Relaxed surfaces of TiTaN (P4/nmm)

Miller indices refer to the conventional cell with roughly a = 3.1 Å, c = 8.1 Å. A slab's termination, or an adsorbate's site, needn't be the most stable one. Unless it was free, the lattice is the bulk crystal's, which may come from another functional.

A (001) slab (2 N, 2 Ta and 2 Ti atoms), relaxed in RPBE:
6
Lattice="2.9897 0 0 0 2.9897 0 0 0 21.6676" pbc="T T F"
N 0.747 0.747 7.39
Ti 2.242 2.242 7.551
Ta 0.747 0.747 9.637
Ta 2.242 2.242 12.031
Ti 0.747 0.747 14.116
N 2.242 2.242 14.278

A (001) slab with O added as an adsorbate (8 N, 1 O, 8 Ta and 8 Ti atoms), relaxed in RPBE with the first 12 atoms held:
25
Lattice="5.9794 0 0 0 5.9794 0 0 0 21.6676" pbc="T T F"
N 0.747 0.747 6.14
N 3.737 0.747 6.14
N 0.747 3.737 6.14
N 3.737 3.737 6.14
Ti 2.242 2.242 6.301
Ti 5.232 2.242 6.301
Ti 2.242 5.232 6.301
Ti 5.232 5.232 6.301
Ta 0.747 0.747 8.387
Ta 3.737 0.747 8.387
Ta 0.747 3.737 8.387
Ta 3.737 3.737 8.387
Ta 2.25 2.25 10.743
Ta 5.224 2.25 10.743
Ta 2.25 5.224 10.743
Ta 5.224 5.224 10.743
Ti 3.737 0.747 12.806
Ti 0.747 3.737 12.806
N 2.25 2.25 12.893
N 5.224 2.25 12.893
Ti 3.737 3.737 12.926
N 2.25 5.224 12.893
N 5.224 5.224 12.893
Ti 0.747 0.747 13.46
O 0.747 0.747 15.111

A (001) slab (8 N, 8 Ta and 8 Ti atoms), relaxed in RPBE with the first 12 atoms held:
24
Lattice="5.9794 0 0 0 5.9794 0 0 0 21.6676" pbc="T T F"
N 0.747 0.747 6.14
N 3.737 0.747 6.14
N 0.747 3.737 6.14
N 3.737 3.737 6.14
Ti 2.242 2.242 6.301
Ti 5.232 2.242 6.301
Ti 2.242 5.232 6.301
Ti 5.232 5.232 6.301
Ta 0.747 0.747 8.387
Ta 3.737 0.747 8.387
Ta 0.747 3.737 8.387
Ta 3.737 3.737 8.387
Ta 2.243 2.243 10.77
Ta 5.231 2.243 10.77
Ta 2.243 5.231 10.77
Ta 5.231 5.231 10.77
Ti 0.747 0.747 12.856
Ti 3.737 0.747 12.855
Ti 0.747 3.737 12.855
Ti 3.737 3.737 12.854
N 2.242 2.242 13.019
N 5.232 2.242 13.019
N 2.242 5.232 13.019
N 5.232 5.232 13.019

A (001) slab with CO added as an adsorbate (1 C, 8 N, 1 O, 8 Ta and 8 Ti atoms), relaxed in RPBE with the first 12 atoms held:
26
Lattice="5.9794 0 0 0 5.9794 0 0 0 21.6676" pbc="T T F"
N 0.747 0.747 6.14
N 3.737 0.747 6.14
N 0.747 3.737 6.14
N 3.737 3.737 6.14
Ti 2.242 2.242 6.301
Ti 5.232 2.242 6.301
Ti 2.242 5.232 6.301
Ti 5.232 5.232 6.301
Ta 0.747 0.747 8.387
Ta 3.737 0.747 8.387
Ta 0.747 3.737 8.387
Ta 3.737 3.737 8.387
Ta 2.233 2.25 10.762
Ta 5.233 2.249 10.762
Ta 2.234 5.23 10.76
Ta 5.234 5.228 10.763
Ti 0.739 0.752 12.844
Ti 3.727 3.741 12.844
Ti 3.728 0.751 12.852
Ti 0.737 3.743 12.945
N 2.248 2.232 12.976
N 5.206 2.231 12.975
N 2.247 5.252 12.973
N 5.206 5.253 12.974
C 0.745 3.733 15.132
O 0.751 3.722 16.286

A (001) slab with CO added as an adsorbate (1 C, 8 N, 1 O, 8 Ta and 8 Ti atoms), relaxed in RPBE with the first 12 atoms held:
26
Lattice="5.9794 0 0 0 5.9794 0 0 0 21.6676" pbc="T T F"
N 0.747 0.747 6.14
N 3.737 0.747 6.14
N 0.747 3.737 6.14
N 3.737 3.737 6.14
Ti 2.242 2.242 6.301
Ti 5.232 2.242 6.301
Ti 2.242 5.232 6.301
Ti 5.232 5.232 6.301
Ta 0.747 0.747 8.387
Ta 3.737 0.747 8.387
Ta 0.747 3.737 8.387
Ta 3.737 3.737 8.387
Ta 2.242 2.242 10.77
Ta 5.232 2.242 10.769
Ta 2.242 5.232 10.77
Ta 5.232 5.232 10.769
Ti 0.748 0.747 12.856
Ti 3.738 0.747 12.853
Ti 0.748 3.737 12.856
Ti 3.738 3.737 12.853
N 2.242 2.242 13.019
N 5.232 2.242 13.017
N 2.243 5.232 13.018
N 5.232 5.232 13.015
C 1.619 5.232 17.229
O 2.648 5.232 17.72
